Relaxed structures from a DFT study of interstitial H in amorphous In-Ga oxide (In:Ga = 1:5)

They can include metastable forms and reference structures, such as a clean host or a free molecule. Learned potentials proposed many of the starting structures, and made any amorphous part.

A periodic cell (Ga60HIn12O108, charge -1), relaxed in HSE06:
181
Lattice="13.1346 0 0 0 13.1346 0 0 0 13.1346" pbc="T T T"
O 6.619 9.537 0.065
O 9.233 1.826 0.177
O 11.415 11.771 0.239
O 1.067 12.685 0.335
Ga 0.661 6.475 0.4
Ga 1.977 9.474 0.628
O 9.766 9.204 0.853
O 7.794 4.571 0.97
Ga 10.888 7.811 1.048
Ga 0.083 3.282 1.064
O 4.606 7.407 1.08
Ga 3.207 2.089 1.155
O 1.839 7.698 1.2
O 8.651 11.492 1.154
H 11.574 11.533 1.186
O 6.839 0.678 1.367
O 11.905 2.182 1.538
O 0.118 5.108 1.513
In 6.466 2.957 1.572
Ga 10.158 2.116 1.749
O 3.458 0.331 1.794
Ga 5.162 12.74 1.836
O 1.584 2.507 1.892
O 4.417 3.195 1.949
In 5.755 9.013 1.878
Ga 1.89 12.448 1.929
O 10.077 6.507 2.119
O 2.134 10.595 2.167
Ga 8.857 5.171 2.332
Ga 8.169 12.835 2.276
Ga 8.909 10.079 2.361
O 5.469 11.002 2.43
Ga 3.304 7.244 2.502
O 11.953 8.25 2.562
O 9.788 3.651 2.791
O 2.7 5.519 2.843
Ga 12.195 10.21 2.82
O 9.496 0.794 2.941
O 7.66 8.79 2.881
Ga 3.846 4.171 3.447
O 4.693 8.203 3.43
O 1.256 0.083 3.47
In 0.743 5.286 3.535
O 10.312 10.397 3.523
O 5.532 0.117 3.643
O 6.773 3.025 3.622
Ga 1.257 2.003 3.678
Ga 11.006 7.172 3.68
O 7.909 11.651 3.69
O 7.862 5.827 3.752
O 2.184 8.115 3.901
Ga 1.928 9.934 3.897
O 0.019 3.369 3.987
Ga 6.141 11.534 4.155
O 2.835 2.878 4.329
O 5.005 5.206 4.314
O 11.93 5.747 4.269
Ga 8.015 7.624 4.308
In 11.106 3.838 4.395
O 0.167 9.989 4.404
Ga 6.663 4.636 4.58
Ga 9.709 0.726 4.814
O 9.776 7.911 4.779
In 6.159 1.461 5.082
O 11.133 1.836 5.095
O 2.649 11.083 5.147
Ga 5.1 8.515 5.167
O 5.265 10.372 5.332
Ga 9.888 10.594 5.271
Ga 1.599 12.68 5.268
O 8.223 1.576 5.55
O 1.211 5.943 5.46
O 1.061 1.429 5.554
O 6.743 7.822 5.6
Ga 2.139 7.502 5.657
O 9.692 12.352 5.83
O 9.7 4.42 5.867
O 3.254 0.226 5.952
Ga 3.107 2.114 6.02
Ga 12.65 2.152 6.146
O 6.138 12.604 6.07
O 4.871 2.566 6.246
O 3.873 7.661 6.203
O 11.284 9.745 6.196
Ga 4.268 11.789 6.21
O 0.125 11.978 6.226
O 7.098 4.202 6.348
O 8.464 10.009 6.348
Ga 13.131 10.066 6.286
Ga 8.583 3.103 6.51
O 12.243 3.862 6.745
Ga 12.993 5.603 6.697
O 1.243 8.684 6.745
Ga 10.468 8.248 6.834
O 11.521 6.693 6.917
In 7.875 11.928 6.986
O 9.011 7.136 7.121
Ga 10.009 5.613 7.234
O 3.792 5.193 7.397
O 2.224 2.865 7.513
In 7.486 8.44 7.562
In 5.507 4.025 7.741
O 12.407 1.385 7.805
Ga 4.331 6.985 7.921
Ga 12.867 12.712 7.857
O 9.449 2.433 7.987
O 4.213 11.347 8.034
O 5.489 8.586 8.131
Ga 2.285 4.629 8.22
O 0.819 5.655 8.176
O 6.631 2.024 8.261
O 0.023 10.108 8.28
O 1.422 12.911 8.508
O 5.858 6.002 8.569
O 10.276 9.125 8.607
In 11.42 3.021 8.744
Ga 1.456 8.848 8.673
O 3.7 0.766 8.839
Ga 2.036 1.533 8.767
O 7.217 10.593 8.769
O 11.441 12.106 8.834
O 8.355 12.892 8.752
O 10.165 4.849 8.872
O 2.827 7.488 8.878
Ga 5.389 10.217 8.909
Ga 8.231 1.565 9.024
Ga 11.602 10.279 9.194
Ga 2.869 12.004 9.262
Ga 5.216 1.583 9.363
O 8.043 7.544 9.534
O 2.457 10.15 9.675
O 4.94 3.358 9.792
O 2.348 4.78 10.068
Ga 6.726 6.412 10.084
Ga 9.621 8.274 10.128
Ga 8.171 11.586 10.08
O 1.169 2.239 10.153
O 12.325 4.239 10.235
O 0.652 7.949 10.165
Ga 2.005 6.611 10.439
Ga 11.209 13.056 10.436
O 10.934 1.736 10.475
Ga 10.924 5.374 10.487
O 10.977 7.173 10.683
O 5.004 10.287 10.707
O 5.562 0.596 10.845
O 8.231 1.861 10.823
Ga 0.887 4.014 11.005
O 11.514 9.855 10.993
O 9.775 12.054 10.951
O 2.692 12.584 11.023
O 7.092 4.872 11.059
Ga 3.326 9.475 11.16
O 8.678 9.493 11.224
O 12.832 12.727 11.209
Ga 12.541 8.389 11.429
Ga 5.47 3.896 11.482
O 6.03 7.448 11.474
O 3.197 7.645 11.497
Ga 9.749 2.498 11.681
O 7.323 11.896 11.681
In 1.185 1.002 11.844
O 9.871 4.371 11.77
Ga 4.081 0.228 11.87
O 1.028 5.777 11.911
Ga 7.543 8.31 12.178
In 7.135 0.824 12.3
Ga 5.838 10.908 12.253
O 4.447 5.046 12.376
Ga 8.296 5.195 12.422
O 3.172 1.692 12.518
O 0.552 2.942 12.491
Ga 4.538 6.818 12.484
O 8.657 6.953 12.608
O 0.594 9.789 12.557
In 9.731 10.784 12.596
Ga 13.069 11.5 12.58
O 6.11 2.633 12.7
O 3.478 9.995 12.89
O 12.251 7.446 13.018
O 5.071 12.361 13.083
